Relaxed structures: R3m InSe(0001) on Fm-3m CeO2(111)

1 cell of InSe(0001) on 1 of CeO2(111), with [11-20] along [10-1]; the film is strained by −4.7% and −4.7% in the plane and +3.0% along its normal. The learned potential PET-MAD placed the film on the substrate, for up to three pairs of terminations. DFT then relaxed up to 6 Å on each side of the interface, with the rest of the substrate held and the rest of the film rigid, and the same atoms of each slab alone.

The strained slab of R3m InSe(0001) alone (6 In and 6 Se atoms), relaxed in r2SCAN+rVV10:
12
Lattice="3.8341 0 0 -1.917 3.3204 0 0 0 36" pbc="T T F"
Se -0.008 0.018 6.561
In -0.008 2.232 7.933
In -0.012 2.228 10.704
Se 3.822 0.015 12.072
Se 1.909 1.123 15.239
In -0.008 0.016 16.611
In 3.822 0.015 19.384
Se 1.905 1.121 20.756
Se -0.008 2.23 23.923
In 1.909 1.123 25.295
In 1.912 1.127 28.068
Se -0.004 2.233 29.439
